Relaxed point defects in Y2Si2O7 (Fd-3m)

Each is one defect in a periodic cell, named by the atoms that it adds and removes. Nearby atoms may have rearranged, and its site needn't be the most stable one. Unless it was free, the lattice is the bulk crystal's, which may come from another functional.

Si in place of one O atom (O55Si17Y16, charge +6), loosely relaxed in r2SCAN:
88
Lattice="0 9.614 0 -9.614 0 0 0 0 9.614" pbc="T T T"
O -1.115 3.601 0.575
O -6.181 8.236 0.647
O -3.376 3.033 1.005
O -4.23 9.446 1.023
Si -3.484 1.323 1.12
O -8.384 1.173 1.219
O -8.398 4.115 1.212
O -6.569 5.895 1.2
O -0.659 5.923 1.195
O -3.619 6.065 1.179
O -8.452 7.781 1.212
O -1.923 0.885 1.485
O -5.987 3.442 1.745
O -1.137 8.252 1.731
Si -7.276 4.816 2.427
Y -2.399 4.855 2.408
Si -9.589 7.076 2.398
Y -4.904 7.124 2.438
Y -9.516 2.455 2.452
Y -7.451 9.469 2.535
O -4.07 1.45 2.705
Si -1.899 9.319 2.687
Si -5.134 2.677 2.912
O -8.426 5.976 3.079
O -3.066 8.506 3.504
O -7.902 3.602 3.623
O -1.229 3.592 3.566
O -6.031 5.456 3.598
O -1.224 6.524 3.595
O -8.992 8.366 3.642
O -6.03 8.417 3.603
O -1.129 0.665 3.743
O -4.169 3.72 3.692
O -6.165 1.743 3.761
O -3.63 6.082 4.124
O -8.445 1.183 4.22
Y -0.014 4.824 4.797
Y -7.221 7.187 4.834
Si -2.409 7.19 4.829
Si -9.588 0 4.928
Si -7.302 2.399 4.919
Si -4.818 4.892 4.858
Y -4.885 9.58 4.883
Y -2.321 2.497 4.951
O -6.029 3.619 5.505
O -1.225 8.421 5.484
O -3.618 1.223 5.962
O -8.435 3.073 6.027
O -3.607 4.21 5.966
O -8.43 5.995 6.015
O -5.493 6.038 5.985
O -1.742 6.038 5.974
O -3.625 7.899 5.953
O -8.423 8.933 6.03
O -6.568 1.2 6.105
O -0.659 1.202 6.073
O -1.189 3.643 6.512
O -6.021 8.422 6.568
Y -4.842 2.457 7.141
Si -2.409 4.902 7.103
Si -4.815 7.164 7.14
Y -2.396 0.004 7.171
Si -9.577 2.421 7.188
Y -7.203 4.81 7.202
Y -0.014 7.22 7.18
Si -7.275 9.589 7.192
O -3.604 6.049 7.809
O -8.401 1.184 7.887
O -3.064 3.765 8.245
O -4.164 8.33 8.346
O -1.112 1.821 8.393
O -8.918 3.63 8.375
O -6.004 3.579 8.433
O -1.183 5.484 8.362
O -6.029 6.501 8.395
O -7.909 8.383 8.404
O -1.23 8.437 8.418
O -6.009 0.659 8.551
O -8.437 5.976 8.938
O -3.359 1.399 9.005
Si -2.236 2.77 9.23
Si -5.167 9.124 9.346
Y -7.371 2.48 9.529
Y -2.301 7.035 9.503
Si -9.576 4.808 9.588
Y -4.841 4.861 9.563
Si -7.307 7.083 9.606
Y -9.52 9.555 9.551

Si in place of one O atom (O55Si17Y16, charge -2), loosely relaxed in r2SCAN:
88
Lattice="0 9.614 0 -9.614 0 0 0 0 9.614" pbc="T T T"
Y -0.026 9.549 0.023
Y -4.84 4.501 0.164
O -1.055 3.589 0.622
O -5.994 8.248 0.637
Si -5.382 1.551 0.854
O -8.532 1.208 1.187
O -1.721 1.172 1.228
O -3.289 3.2 1.248
O -8.411 4.174 1.188
O -3.663 5.949 1.165
O -6.583 5.99 1.199
O -0.673 6.023 1.18
O -8.408 7.874 1.192
O -3.544 8.789 1.218
O -1.174 8.401 1.754
O -5.989 3.77 1.952
Y -7.16 0.089 2.314
Si -7.23 4.843 2.427
Y -2.338 4.843 2.358
Si -9.608 7.232 2.4
Y -4.816 7.151 2.417
Si -2.382 9.585 2.431
Y -0.018 2.382 2.457
Si -4.803 2.448 2.696
O -8.437 6.018 3.058
O -3.543 1.182 3.224
O -5.987 8.466 3.549
O -1.172 0.646 3.611
O -7.92 3.628 3.622
O -1.24 3.606 3.632
O -1.187 6.548 3.607
O -8.959 8.402 3.611
O -3.049 8.394 3.621
O -4.114 3.637 3.695
O -6.041 5.556 3.672
O -5.993 1.765 3.767
O -8.407 1.208 4.137
O -3.594 6.006 4.141
Y -7.247 7.284 4.731
Si -9.608 0.001 4.779
Y -0.015 4.811 4.806
Si -2.399 7.209 4.806
Si -7.215 2.42 4.861
Y -2.45 2.447 4.883
Si -4.815 4.826 4.86
Y -4.816 9.6 4.862
O -6.044 3.656 5.472
O -1.187 8.407 5.465
O -8.44 6.078 5.936
O -6.584 1.201 6.024
O -0.676 1.221 5.987
O -8.439 3.083 5.983
O -3.616 4.159 6.031
O -5.448 6.02 5.998
O -1.738 6.013 6.001
O -3.595 7.875 6.01
O -8.438 8.954 5.992
O -3.662 1.236 6.065
O -1.229 3.61 6.523
O -6.041 8.347 6.463
Y -7.159 4.901 7.116
Y -2.338 0.043 7.172
Si 0 2.435 7.176
Si -2.447 4.805 7.211
Si -4.815 7.157 7.191
Y -0.016 7.208 7.203
Si -7.233 9.587 7.169
Y -4.835 2.24 7.513
O -8.422 1.205 7.829
O -3.615 5.987 7.856
O -6.007 0.463 8.252
O -8.989 3.744 8.268
O -6.126 3.695 8.319
O -1.056 1.779 8.424
O -3.038 3.601 8.417
O -1.228 5.49 8.404
O -6.043 6.542 8.36
O -4.118 8.326 8.378
O -7.923 8.39 8.386
O -1.244 8.379 8.406
O -3.289 1.155 8.815
O -8.438 6.029 8.932
Y -7.511 2.515 9.47
Si -2.291 2.412 9.602
Si -9.609 4.834 9.579
Y -2.451 7.128 9.566
Si -7.216 7.154 9.595
Si -4.803 9.319 9.575

Si in place of one O atom (O55Si17Y16, charge -4), loosely relaxed in r2SCAN:
88
Lattice="0 9.614 0 -9.614 0 0 0 0 9.614" pbc="T T T"
Si -2.349 2.394 0.001
Y -2.382 7.155 0.033
Y -7.062 2.287 0.116
O -5.98 8.248 0.46
O -1.142 3.604 0.65
O -1.689 1.207 1.198
O -8.398 4.14 1.209
O -6.584 6.01 1.202
O -3.702 6.023 1.201
O -0.664 5.997 1.21
O -8.373 7.844 1.223
O -3.249 8.75 1.245
O -8.494 1.163 1.254
O -3.447 3.198 1.261
Si -5.272 0.856 1.529
O -5.995 3.755 1.797
O -1.012 8.427 1.801
Y -4.815 7.483 2.248
Y -0.005 2.451 2.372
Si -4.8 2.699 2.43
Si -7.214 4.863 2.415
Y -2.431 4.877 2.409
Si -9.579 7.192 2.429
Si -2.263 9.561 2.455
Y -7.391 9.552 2.566
O -8.43 5.987 3.078
O -3.26 1.164 3.261
O -1.026 0.603 3.596
O -7.924 3.627 3.625
O -1.248 3.601 3.607
O -4.119 3.667 3.648
O -1.198 6.514 3.625
O -3.003 8.374 3.643
O -6.027 1.888 3.747
O -6.043 5.473 3.653
O -8.959 8.283 3.739
O -6.064 8.283 3.73
O -8.409 1.197 4.2
O -3.6 5.999 4.165
Y -4.8 0.137 4.543
Si -4.815 4.837 4.829
Y -0.042 4.79 4.805
Si -2.436 7.194 4.82
Si -9.598 9.586 4.838
Si -7.213 2.422 4.864
Y -2.384 2.367 4.863
Y -7.199 7.138 4.87
O -6.038 3.667 5.515
O -1.202 8.392 5.506
O -6.59 1.196 6.007
O -3.701 1.198 5.998
O -0.673 1.191 6.03
O -8.435 3.07 6.013
O -3.601 4.138 6.027
O -8.518 5.998 6.02
O -5.442 6.005 6.001
O -1.747 5.997 6.018
O -3.604 7.847 6.007
O -8.436 8.938 6.032
O -1.196 3.607 6.549
O -6.045 8.356 6.538
Si -7.219 9.599 7.149
Y -2.427 0.001 7.155
Y -7.2 4.836 7.172
Si -2.406 4.802 7.213
Si -4.815 7.178 7.169
Y -0.043 7.212 7.228
Si -9.582 2.42 7.252
Y -4.804 2.416 7.36
O -8.398 1.193 7.88
O -3.599 5.986 7.872
O -5.999 0.6 8.253
O -6.039 6.488 8.332
O -4.108 8.366 8.332
O -1.136 1.753 8.422
O -8.977 3.645 8.375
O -6.236 3.636 8.381
O -3.027 3.599 8.42
O -1.195 5.47 8.409
O -7.92 8.39 8.39
O -1.239 8.416 8.424
O -3.447 1.146 8.819
O -8.434 6.01 8.95
Si -4.83 9.551 9.308
Y -9.592 0.012 9.587
Y -4.806 4.661 9.596
Si -9.581 4.773 9.596
Si -7.207 7.156 9.591

Si in place of one O atom (O55Si17Y16, charge +3, atomic moments summing to 0.6 μB), loosely relaxed in r2SCAN:
88
Lattice="0 9.614 0 -9.614 0 0 0 0 9.614" pbc="T T T"
O -1.155 3.615 0.61
O -6.006 8.454 0.663
O -3.464 2.958 1.031
O -8.322 1.211 1.207
O -1.665 1.163 1.161
O -8.458 4.188 1.186
O -3.613 5.986 1.189
O -0.685 6.009 1.186
O -6.575 6.06 1.197
O -8.426 7.875 1.2
O -3.572 8.923 1.172
Si -4.155 1.475 1.471
O -6.165 3.721 1.738
O -1.164 8.365 1.742
Y -9.604 2.404 2.401
Y -2.363 4.839 2.391
Si -7.323 4.912 2.391
Y -4.818 7.188 2.405
Si -0.014 7.178 2.401
Y -7.382 9.494 2.488
Si -2.24 9.474 2.47
Si -5.359 2.778 2.776
O -3.464 1.034 2.954
O -8.452 6.03 3.064
O -1.155 0.613 3.613
O -7.931 3.62 3.616
O -4.255 3.637 3.635
O -1.235 3.58 3.578
O -6.055 5.504 3.615
O -1.212 6.51 3.594
O -3.027 8.349 3.602
O -8.961 8.376 3.628
O -6.005 8.424 3.595
O -6.166 1.74 3.718
O -3.626 5.988 4.14
O -8.458 1.188 4.185
Y -2.362 2.395 4.836
Y -0.034 4.799 4.797
Y -7.212 7.208 4.824
Si -2.407 7.174 4.806
Si -0.006 9.59 4.841
Si -7.323 2.394 4.91
Si -4.834 4.863 4.86
Y -4.807 9.526 4.87
O -6.055 3.617 5.502
O -1.204 8.39 5.479
O -3.613 1.192 5.982
O -0.685 1.188 6.007
O -8.452 3.067 6.028
O -3.626 4.142 5.985
O -8.429 5.997 5.992
O -5.49 6.018 6.016
O -1.75 5.997 5.994
O -3.616 7.857 5.993
O -8.422 8.937 6.022
O -6.575 1.199 6.059
O -1.212 3.597 6.508
O -6.009 8.413 6.547
Y -4.818 2.408 7.185
Si -0.014 2.404 7.175
Y -7.213 4.827 7.205
Si -2.406 4.809 7.171
Si -4.812 7.186 7.183
Y -0.01 7.208 7.206
Si -7.236 9.606 7.21
Y -2.375 9.587 7.168
O -8.426 1.203 7.873
O -3.616 5.996 7.853
O -3.027 3.606 8.344
O -1.164 1.744 8.362
O -8.961 3.631 8.374
O -6.005 3.598 8.422
O -1.204 5.482 8.387
O -6.009 6.549 8.41
O -7.871 8.416 8.413
O -4.139 8.362 8.358
O -1.2 8.424 8.423
O -6.006 0.666 8.452
O -3.572 1.176 8.921
O -8.422 6.024 8.934
Si -4.84 9.445 9.443
Y -7.38 2.49 9.493
Si -2.241 2.473 9.47
Y -4.806 4.875 9.525
Si -0.006 4.843 9.587
Si -7.236 7.213 9.603
Y -2.375 7.169 9.585
Y -9.585 9.606 9.604

Si in place of one O atom (O55Si17Y16, charge +1, atomic moments summing to 0.7 μB), loosely relaxed in r2SCAN:
88
Lattice="0 9.614 0 -9.614 0 0 0 0 9.614" pbc="T T T"
Y -9.539 0.037 0.043
Si -7.218 7.234 0.007
O -1.2 3.614 0.592
O -5.991 8.44 0.673
O -3.513 2.899 0.969
O -1.649 1.136 1.136
O -8.089 1.227 1.217
O -8.48 4.205 1.175
O -3.601 5.954 1.188
O -0.691 6.001 1.184
O -6.58 6.072 1.203
O -8.418 7.863 1.218
O -3.472 8.762 1.167
Si -4.36 1.517 1.514
O -6.192 3.781 1.763
O -1.138 8.348 1.761
Y -9.601 2.33 2.34
Y -2.348 4.798 2.359
Si -7.338 4.927 2.391
Y -4.802 7.198 2.377
Si -0.021 7.176 2.409
Si -2.282 9.445 2.413
Y -7.409 9.475 2.537
Si -5.411 2.82 2.817
O -3.513 0.973 2.896
O -8.464 6.028 3.069
O -1.201 0.594 3.615
O -7.947 3.623 3.622
O -1.214 3.557 3.554
O -6.071 5.518 3.637
O -1.224 6.484 3.59
O -3.031 8.333 3.622
O -5.978 8.387 3.614
O -4.267 3.662 3.659
O -8.989 8.336 3.677
O -6.191 1.766 3.779
O -3.63 5.991 4.148
O -8.481 1.177 4.204
Y -2.347 2.364 4.797
Y -0.036 4.788 4.786
Y -7.216 7.214 4.838
Si -2.411 7.166 4.807
Si -0.027 9.578 4.84
Si -7.339 2.393 4.926
Si -4.836 4.878 4.874
Y -4.788 9.515 4.853
O -6.069 3.639 5.518
O -1.203 8.374 5.488
O -3.602 1.189 5.947
O -0.691 1.186 5.999
O -8.464 3.071 6.028
O -3.629 4.152 5.988
O -8.448 5.993 5.991
O -5.487 6.036 6.033
O -1.751 5.996 5.994
O -3.611 7.863 6.008
O -8.423 8.938 6.04
O -6.581 1.205 6.07
O -1.224 3.592 6.483
O -6.005 8.421 6.551
Si -7.217 0.01 7.233
Y -4.8 2.381 7.193
Si -0.021 2.409 7.174
Y -7.21 4.841 7.21
Si -2.411 4.812 7.163
Y -9.611 7.226 7.225
Si -4.806 7.214 7.208
Y -2.362 9.599 7.185
O -8.417 1.22 7.862
O -3.609 6.014 7.857
O -1.136 1.763 8.347
O -3.03 3.627 8.328
O -8.99 3.678 8.335
O -5.99 0.677 8.437
O -5.973 3.611 8.395
O -1.202 5.49 8.373
O -6.004 6.555 8.416
O -7.856 8.427 8.425
O -4.137 8.385 8.38
O -1.169 8.449 8.445
O -3.47 1.173 8.756
O -8.422 6.04 8.936
Si -2.283 2.416 9.44
Y -7.413 2.546 9.467
Y -4.784 4.864 9.507
Si -4.8 9.517 9.514
Si -0.027 4.842 9.578
Y -2.361 7.188 9.598

Si in place of one O atom (O55Si17Y16, charge +5, atomic moments summing to 0.5 μB), loosely relaxed in r2SCAN:
88
Lattice="0 9.614 0 -9.614 0 0 0 0 9.614" pbc="T T T"
O -1.116 3.59 0.577
O -6.185 8.284 0.645
O -3.371 3.056 1.077
O -4.123 9.312 1.079
O -8.417 1.18 1.217
Si -3.617 1.321 1.204
O -8.402 4.123 1.201
O -6.576 5.947 1.195
O -0.666 5.93 1.191
O -3.62 6.068 1.178
O -8.461 7.801 1.204
O -1.958 0.913 1.45
O -1.145 8.269 1.732
O -6.025 3.58 1.78
Y -9.531 2.475 2.441
Si -7.256 4.822 2.418
Y -2.414 4.855 2.418
Si -9.591 7.088 2.397
Y -4.886 7.153 2.429
Y -7.428 9.497 2.521
Si -1.939 9.353 2.658
Si -5.09 2.598 2.773
O -3.859 1.401 2.945
O -8.427 5.979 3.072
O -3.044 8.476 3.523
O -7.908 3.607 3.624
O -1.237 3.594 3.571
O -4.204 3.708 3.643
O -6.043 5.489 3.608
O -1.216 6.527 3.598
O -8.979 8.372 3.637
O -6.022 8.429 3.601
O -1.122 0.659 3.725
O -6.154 1.736 3.693
O -3.63 6.071 4.117
O -8.441 1.186 4.207
Y -0.018 4.809 4.799
Si -4.832 4.87 4.827
Y -7.21 7.192 4.822
Si -2.407 7.189 4.823
Si -9.585 0 4.915
Si -7.288 2.403 4.884
Y -2.374 2.473 4.888
Y -4.86 9.603 4.856
O -6.034 3.611 5.489
O -1.219 8.418 5.485
O -3.624 7.896 5.95
O -3.617 1.217 5.999
O -8.431 3.064 6.02
O -3.615 4.188 5.954
O -8.423 5.997 6.006
O -5.491 6.022 5.985
O -1.744 6.029 5.975
O -8.419 8.936 6.026
O -6.557 1.201 6.077
O -0.664 1.197 6.064
O -1.205 3.626 6.507
O -6.021 8.417 6.555
Si -2.412 4.88 7.104
Si -4.819 7.165 7.133
Y -2.39 0.001 7.179
Si -9.585 2.417 7.187
Y -4.844 2.456 7.153
Y -7.215 4.798 7.2
Y -0.015 7.216 7.179
Si -7.262 9.593 7.187
O -3.607 6.039 7.807
O -8.395 1.188 7.888
O -3.072 3.751 8.266
O -4.16 8.332 8.344
O -1.142 1.802 8.396
O -8.917 3.613 8.382
O -6.007 3.588 8.437
O -1.186 5.476 8.361
O -6.032 6.514 8.393
O -7.911 8.385 8.397
O -1.229 8.427 8.42
O -5.996 0.638 8.516
O -8.436 5.981 8.934
O -3.422 1.403 9.057
Si -2.267 2.738 9.274
Si -5.121 9.154 9.377
Y -2.309 7.039 9.505
Y -9.535 9.568 9.545
Y -7.316 2.457 9.574
Si -9.576 4.801 9.586
Y -4.857 4.879 9.577
Si -7.308 7.11 9.605

Si in place of one O atom (O55Si17Y16, charge -1, atomic moments summing to 0.7 μB), loosely relaxed in r2SCAN:
88
Lattice="0 9.614 0 -9.614 0 0 0 0 9.614" pbc="T T T"
Y -0.006 9.573 0.027
Y -4.832 4.581 0.111
O -1.071 3.594 0.623
O -6.036 8.27 0.662
Si -5.15 1.629 0.772
O -8.437 1.217 1.182
O -1.71 1.178 1.223
O -3.333 3.183 1.179
O -8.41 4.164 1.189
O -6.58 5.986 1.203
O -3.651 5.958 1.173
O -0.673 6.016 1.186
O -8.416 7.872 1.197
O -3.569 8.792 1.225
O -1.181 8.401 1.753
O -6.015 3.731 1.928
Y -7.163 0.056 2.346
Y -2.349 4.816 2.347
Y -0.002 2.377 2.438
Si -7.237 4.838 2.429
Y -4.798 7.135 2.444
Si -0.001 7.224 2.399
Si -2.387 9.583 2.431
Si -4.874 2.456 2.738
O -8.436 6.017 3.06
O -3.569 1.174 3.222
O -1.18 0.647 3.612
O -7.923 3.622 3.628
O -1.234 3.59 3.61
O -1.192 6.545 3.605
O -8.939 8.419 3.594
O -3.055 8.388 3.627
O -5.986 8.455 3.56
O -6.036 1.739 3.745
O -4.129 3.628 3.688
O -6.041 5.535 3.667
O -8.415 1.203 4.141
O -3.598 5.997 4.144
Y -7.249 7.269 4.745
Si -0.001 0.001 4.789
Y -0.029 4.811 4.797
Si -2.399 7.206 4.809
Si -7.237 2.415 4.871
Y -2.429 2.424 4.867
Si -4.817 4.822 4.864
Y -4.798 9.572 4.878
O -6.039 3.634 5.475
O -1.192 8.41 5.469
O -8.461 6.077 5.936
O -6.58 1.197 6.028
O -0.674 1.214 5.997
O -8.439 3.08 5.994
O -3.618 4.152 6.024
O -5.461 6.014 6.002
O -1.745 6.013 6.002
O -3.599 7.871 6.018
O -8.436 8.954 5.996
O -3.651 1.227 6.056
O -1.215 3.613 6.521
O -6.04 8.349 6.482
Y -7.189 4.901 7.115
Y -2.349 0.054 7.198
Si -9.609 2.43 7.183
Si -2.438 4.81 7.204
Si -4.817 7.152 7.194
Y -0.028 7.217 7.203
Si -7.237 9.585 7.176
Y -4.829 2.292 7.433
O -8.415 1.209 7.846
O -3.618 5.991 7.862
O -6.021 0.48 8.287
O -8.97 3.71 8.303
O -6.116 3.711 8.303
O -1.071 1.777 8.42
O -3.025 3.623 8.392
O -1.214 5.493 8.4
O -6.038 6.539 8.382
O -4.131 8.33 8.386
O -7.924 8.385 8.392
O -1.235 8.403 8.424
O -3.333 1.222 8.833
O -8.438 6.019 8.934
Y -7.436 2.523 9.478
Si -2.278 2.439 9.576
Si -9.606 4.83 9.584
Si -7.238 7.144 9.6
Y -2.431 7.144 9.589
Si -4.872 9.277 9.563

Si in place of one O atom (O55Si17Y16, charge -3, atomic moments summing to 0.7 μB), loosely relaxed in r2SCAN:
88
Lattice="0 9.614 0 -9.614 0 0 0 0 9.614" pbc="T T T"
Y -2.363 7.162 0.037
Y -7.081 2.294 0.105
O -5.97 8.245 0.447
O -1.149 3.605 0.652
O -8.5 1.188 1.233
O -1.699 1.212 1.193
O -3.479 3.212 1.236
O -8.396 4.14 1.21
O -6.577 6.015 1.204
O -3.677 6.04 1.224
O -0.664 5.994 1.219
O -8.376 7.847 1.223
O -3.26 8.77 1.216
Si -5.307 0.845 1.539
O -5.988 3.758 1.783
O -1.022 8.426 1.797
Y -4.828 7.497 2.247
Y -0.011 2.454 2.376
Si -4.799 2.692 2.437
Si -7.213 4.86 2.419
Y -2.435 4.881 2.436
Si -9.584 7.188 2.435
Si -2.273 9.572 2.443
Y -7.436 9.552 2.569
O -8.428 5.986 3.081
O -3.27 1.191 3.241
O -1.036 0.607 3.597
O -7.92 3.625 3.629
O -1.245 3.611 3.609
O -4.119 3.669 3.65
O -1.205 6.516 3.623
O -3.013 8.384 3.631
O -6.022 1.901 3.746
O -6.04 5.468 3.656
O -8.966 8.278 3.745
O -6.097 8.301 3.714
O -8.414 1.2 4.202
O -3.603 6.002 4.169
Y -4.812 0.14 4.528
Si -4.817 4.838 4.834
Y -0.029 4.795 4.807
Si -2.439 7.195 4.818
Si -9.603 9.582 4.842
Si -7.217 2.425 4.86
Y -2.364 2.362 4.856
Y -7.177 7.123 4.884
O -6.037 3.658 5.534
O -1.209 8.394 5.505
O -6.581 1.194 6.002
O -3.674 1.173 5.98
O -0.673 1.182 6.035
O -8.435 3.064 6.021
O -3.596 4.131 6.025
O -8.486 5.976 6.041
O -5.448 5.993 6.013
O -1.741 5.995 6.02
O -3.607 7.843 6.003
O -8.434 8.935 6.035
O -6.042 8.353 6.543
O -1.19 3.604 6.556
Si -9.59 2.406 7.25
Y -7.245 4.784 7.231
Si -2.4 4.799 7.215
Si -4.815 7.174 7.167
Y -0.029 7.211 7.222
Si -7.215 9.595 7.152
Y -2.428 9.587 7.151
Y -4.797 2.402 7.276
O -8.394 1.192 7.882
O -3.595 5.987 7.879
O -5.989 0.613 8.249
O -6.037 6.468 8.342
O -4.105 8.365 8.328
O -1.142 1.751 8.422
O -8.96 3.629 8.392
O -6.111 3.62 8.392
O -3.039 3.601 8.416
O -1.189 5.464 8.412
O -7.913 8.387 8.393
O -1.232 8.413 8.415
O -3.478 1.17 8.802
O -8.434 6.005 8.956
Si -4.819 9.548 9.312
Y -9.596 0.005 9.586
Si -2.355 2.402 9.608
Y -4.8 4.744 9.608
Si -9.59 4.776 9.611
Si -7.209 7.162 9.59

Si in place of one Y atom (O56Si17Y15, charge +1), loosely relaxed in r2SCAN:
88
Lattice="0 9.614 0 -9.614 0 0 0 0 9.614" pbc="T T T"
Y -4.83 4.741 0.028
Si -0.004 4.793 0
Si -7.131 7.127 -0.001
Si -9.311 8.882 0.325
O -1.223 3.609 0.648
O -5.988 8.372 0.673
O -8.73 0.702 0.889
O -5.521 1.177 1.196
O -1.844 1.266 1.244
O -3.645 3.084 1.198
O -8.43 4.059 1.188
O -6.542 5.967 1.205
O -3.583 6.026 1.161
O -0.661 5.986 1.222
O -8.396 7.768 1.219
O -3.575 8.942 1.197
O -0.989 8.455 1.627
O -6.028 3.579 1.744
Y -0.09 2.261 2.244
Y -7.185 0.086 2.432
Si -2.446 0.071 2.384
Si -4.831 2.415 2.404
Si -7.211 4.744 2.408
Y -2.41 4.787 2.397
Y -4.795 7.2 2.411
Si -0.003 7.122 2.486
O -3.654 1.194 3.093
O -8.413 5.966 3.077
O -1.159 3.526 3.533
O -1.215 0.639 3.581
O -6.031 1.736 3.589
O -7.878 3.577 3.59
O -4.145 3.602 3.608
O -6.013 5.467 3.606
O -1.214 6.541 3.608
O -8.945 8.37 3.628
O -6.026 8.441 3.592
O -3.031 8.401 3.562
O -8.423 1.175 4.097
O -3.607 6.007 4.135
Si -7.215 2.413 4.789
Y -2.41 2.405 4.811
Y -9.592 4.742 4.793
Si -4.814 4.805 4.804
Y -7.205 7.199 4.821
Si -2.42 7.214 4.822
Si -0.012 9.605 4.803
Y -4.768 9.589 4.856
O -6.011 3.602 5.474
O -1.207 8.421 5.517
O -6.528 1.192 5.967
O -0.664 1.213 5.988
O -8.422 3.084 5.973
O -3.614 4.145 6.004
O -8.454 6.026 6.036
O -5.482 6.007 6.011
O -1.747 6.036 6.019
O -3.63 7.877 5.988
O -8.422 8.94 6.043
O -3.536 1.157 6.083
O -1.207 3.637 6.512
O -6.054 8.399 6.587
Si -7.237 0.064 7.179
Y -4.81 2.406 7.211
Si -0.018 2.411 7.203
Y -7.218 4.785 7.212
Si -2.42 4.82 7.199
Si -4.797 7.213 7.198
Y -0.042 7.238 7.213
Y -2.246 0.109 7.371
O -8.377 1.265 7.773
O -3.599 6.036 7.87
O -6.036 0.638 8.404
O -1.264 1.834 8.355
O -8.971 3.61 8.394
O -3.106 3.637 8.412
O -1.204 5.514 8.415
O -6.008 6.54 8.403
O -4.098 8.421 8.411
O -6.087 3.524 8.463
O -7.986 8.453 8.62
O -0.846 8.644 8.775
O -3.63 1.212 8.954
O -8.396 5.987 8.955
Y -7.375 2.259 9.524
Si -2.415 2.411 9.601
Y -2.408 7.232 9.574
Si -4.815 9.606 9.605

Si in place of one Y atom (O56Si17Y15, charge +2, atomic moments summing to 0.9 μB), loosely relaxed in r2SCAN:
88
Lattice="0 9.614 0 -9.614 0 0 0 0 9.614" pbc="T T T"
Si -2.456 2.434 0.018
Y -4.844 4.765 0.027
Si -9.314 8.895 0.313
O -1.233 3.608 0.65
O -5.991 8.37 0.674
O -8.737 0.716 0.885
O -5.522 1.177 1.196
O -1.854 1.277 1.231
O -3.653 3.09 1.203
O -8.432 4.058 1.186
O -6.545 5.967 1.205
O -3.583 6.024 1.165
O -0.66 5.987 1.223
O -8.408 7.774 1.21
O -3.573 8.939 1.202
O -0.998 8.459 1.63
O -6.033 3.571 1.744
Y -0.076 2.278 2.272
Si -2.444 0.046 2.393
Y -7.189 0.068 2.427
Si -4.834 2.41 2.409
Si -7.209 4.746 2.409
Y -2.408 4.79 2.404
Y -4.796 7.2 2.417
Si -0.005 7.125 2.488
O -3.638 1.195 3.081
O -8.413 5.964 3.074
O -1.158 3.53 3.54
O -1.216 0.635 3.579
O -6.021 1.727 3.594
O -7.874 3.568 3.584
O -4.145 3.598 3.609
O -6.013 5.462 3.605
O -1.212 6.538 3.612
O -8.943 8.368 3.627
O -6.026 8.44 3.591
O -3.031 8.397 3.572
O -8.422 1.175 4.096
O -3.605 6.007 4.14
Si -7.208 2.41 4.786
Y -2.411 2.398 4.802
Y -9.599 4.769 4.78
Si -4.812 4.804 4.806
Y -7.201 7.198 4.82
Si -2.417 7.208 4.821
Y -4.784 9.591 4.848
Si -0.007 9.601 4.802
O -6.008 3.599 5.473
O -1.204 8.418 5.519
O -6.535 1.194 5.976
O -0.662 1.217 5.99
O -8.414 3.088 5.966
O -3.608 4.139 6.009
O -8.453 6.023 6.036
O -5.479 6.007 6.013
O -1.738 6.021 6.017
O -3.612 7.878 6.007
O -8.416 8.938 6.044
O -3.544 1.155 6.076
O -1.209 3.618 6.525
O -6.045 8.397 6.587
Si -7.229 0.049 7.176
Si -9.598 2.432 7.163
Y -4.816 2.401 7.208
Y -7.213 4.79 7.21
Si -2.418 4.825 7.199
Si -4.797 7.206 7.2
Y -0.019 7.238 7.228
Y -2.291 0.056 7.326
O -8.389 1.274 7.767
O -3.601 6.023 7.879
O -1.278 1.866 8.344
O -6.04 0.637 8.402
O -8.968 3.606 8.385
O -3.095 3.622 8.409
O -1.205 5.513 8.414
O -6.007 6.54 8.406
O -4.1 8.418 8.413
O -6.08 3.529 8.46
O -7.988 8.459 8.619
O -0.857 8.672 8.762
O -3.63 1.218 8.955
O -8.396 5.986 8.957
Y -7.351 2.274 9.539
Si -0.005 4.792 9.611
Si -7.131 7.127 9.612
Y -2.392 7.235 9.597
Si -4.816 9.603 9.612
